Relaxed surfaces of LuAu3O6 (P3121)

Miller indices refer to the conventional cell with roughly a = 6.8 Å, c = 10.5 Å. A slab's termination, or an adsorbate's site, needn't be the most stable one. Unless it was free, the lattice is the bulk crystal's, which may come from another functional.

A (0001) slab (9 Au, 3 Lu and 18 O atoms), relaxed in r2SCAN:
30
Lattice="6.7955 0 0 -3.3978 5.8851 0 0 0 23.8709" pbc="T T F"
O 0.924 3.789 7.745
O -0.572 1.112 7.765
O -2.146 3.836 7.761
Au 4.516 1.943 8.398
Au 1.096 1.922 8.484
Au -0.607 4.874 8.477
Lu 2.767 4.862 8.712
O 4.293 0.122 9.15
O 2.827 2.664 9.15
O 1.319 0.089 9.376
O 2.692 4.817 11.066
O -0.29 4.751 11.242
O 1.142 2.165 11.292
Lu 1.283 0 11.935
Au 4.604 0 11.935
Au 2.88 2.95 11.862
Au -0.518 2.935 12.009
O 3.108 1.134 12.629
O 4.54 3.72 12.579
O 6.09 1.068 12.804
O -2.079 5.796 14.495
O -0.571 3.221 14.721
O 0.895 5.763 14.721
Lu 6.165 1.023 15.159
Au 2.79 1.011 15.394
Au 4.494 3.963 15.386
Au 1.118 3.942 15.473
O 1.252 2.049 16.11
O 4.322 2.097 16.126
O 2.825 4.773 16.106

A (0001) slab with OH added as an adsorbate (9 Au, 1 H, 3 Lu and 19 O atoms, net moment 1 μB), relaxed in r2SCAN with the first 17 atoms held:
32
Lattice="6.7955 0 0 -3.3978 5.8851 0 0 0 23.8709" pbc="T T F"
O -0.572 1.112 6.515
O -2.146 3.836 6.511
O 0.924 3.789 6.495
Au 4.516 1.943 7.148
Au 1.096 1.922 7.234
Au -0.607 4.874 7.227
Lu 2.767 4.862 7.462
O 4.293 0.122 7.9
O 2.827 2.664 7.9
O 1.319 0.089 8.126
O 2.692 4.817 9.816
O 1.142 2.165 10.042
O -0.29 4.751 9.992
Au 2.88 2.95 10.612
Lu 1.283 0 10.685
Au 4.604 0 10.685
Au -0.518 2.935 10.759
O 4.54 3.719 11.336
O 3.107 1.135 11.386
O 6.094 1.067 11.548
O -2.044 5.778 13.259
O -0.542 3.207 13.476
O 0.945 5.761 13.457
Au 2.85 0.983 14.121
Lu 6.202 1.009 14.079
Au -2.276 3.943 14.118
Au 1.15 3.958 14.191
O 1.344 2.073 14.735
O 4.326 2.093 14.88
O 2.85 4.72 14.851
O 0.003 1.21 16.253
H -0.072 2.05 16.726

A (0001) slab with OH added as an adsorbate (9 Au, 1 H, 3 Lu and 19 O atoms, net moment 1 μB), relaxed in r2SCAN with the first 17 atoms held:
32
Lattice="6.7955 0 0 -3.3978 5.8851 0 0 0 23.8709" pbc="T T F"
O -0.572 1.112 6.515
O -2.146 3.836 6.511
O 0.924 3.789 6.495
Au 4.516 1.943 7.148
Au 1.096 1.922 7.234
Au -0.607 4.874 7.227
Lu 2.767 4.862 7.462
O 4.293 0.122 7.9
O 2.827 2.664 7.9
O 1.319 0.089 8.126
O 2.692 4.817 9.816
O 1.142 2.165 10.042
O -0.29 4.751 9.992
Au 2.88 2.95 10.612
Lu 1.283 0 10.685
Au 4.604 0 10.685
Au -0.518 2.935 10.759
O 4.54 3.72 11.318
O 3.113 1.143 11.406
O 6.094 1.064 11.546
O -2.055 5.767 13.195
O -0.536 3.184 13.445
O 0.935 5.724 13.417
Lu 6.2 0.989 13.901
Au 2.832 0.972 14.099
Au -2.269 3.931 14.106
Au 1.156 3.91 14.186
O 1.297 2.025 14.829
O 4.359 2.067 14.841
O 2.858 4.739 14.824
O -0.691 5.615 15.942
H 2.42 0.391 16.59

A (0001) slab (9 Au, 3 Lu and 18 O atoms), relaxed in HSE06+D4 with the first 17 atoms held:
30
Lattice="6.7955 0 0 -3.3978 5.8851 0 0 0 23.8709" pbc="T T F"
O -0.572 1.112 6.515
O -2.146 3.836 6.511
O 0.924 3.789 6.495
Au 4.516 1.943 7.148
Au 1.096 1.922 7.234
Au -0.607 4.874 7.227
Lu 2.767 4.862 7.462
O 4.293 0.122 7.9
O 2.827 2.664 7.9
O 1.319 0.089 8.126
O 2.692 4.817 9.816
O 1.142 2.165 10.042
O -0.29 4.751 9.992
Au 2.88 2.95 10.612
Lu 1.283 0 10.685
Au 4.604 0 10.685
Au -0.518 2.935 10.759
O 3.117 1.138 11.34
O 4.541 3.707 11.293
O 6.074 1.078 11.527
O -2.07 5.791 13.226
O -0.576 3.234 13.459
O 0.883 5.763 13.46
Lu 6.157 1.028 13.875
Au 2.787 1.013 14.09
Au 4.492 3.967 14.083
Au 1.114 3.946 14.164
O 1.265 2.064 14.766
O 4.3 2.11 14.789
O 2.821 4.757 14.762

A (0001) slab with OH added as an adsorbate (9 Au, 1 H, 3 Lu and 19 O atoms, net moment 1 μB), relaxed in HSE06+D4 with the first 17 atoms held:
32
Lattice="6.7955 0 0 -3.3978 5.8851 0 0 0 23.8709" pbc="T T F"
O -0.572 1.112 6.515
O -2.146 3.836 6.511
O 0.924 3.789 6.495
Au 4.516 1.943 7.148
Au 1.096 1.922 7.234
Au -0.607 4.874 7.227
Lu 2.767 4.862 7.462
O 4.293 0.122 7.9
O 2.827 2.664 7.9
O 1.319 0.089 8.126
O 2.692 4.817 9.816
O 1.142 2.165 10.042
O -0.29 4.751 9.992
Au 2.88 2.95 10.612
Lu 1.283 0 10.685
Au 4.604 0 10.685
Au -0.518 2.935 10.759
O 3.117 1.14 11.345
O 4.541 3.706 11.298
O 6.076 1.077 11.522
O -2.05 5.777 13.236
O 0.906 5.757 13.437
O -0.562 3.219 13.468
Lu 6.174 1.012 13.995
Au 2.824 0.989 14.07
Au 4.502 3.949 14.064
Au 1.13 3.956 14.134
O 1.339 2.087 14.696
O 2.829 4.715 14.744
O 4.295 2.104 14.787
O 0.024 1.236 16.193
H -0.025 2.088 16.644
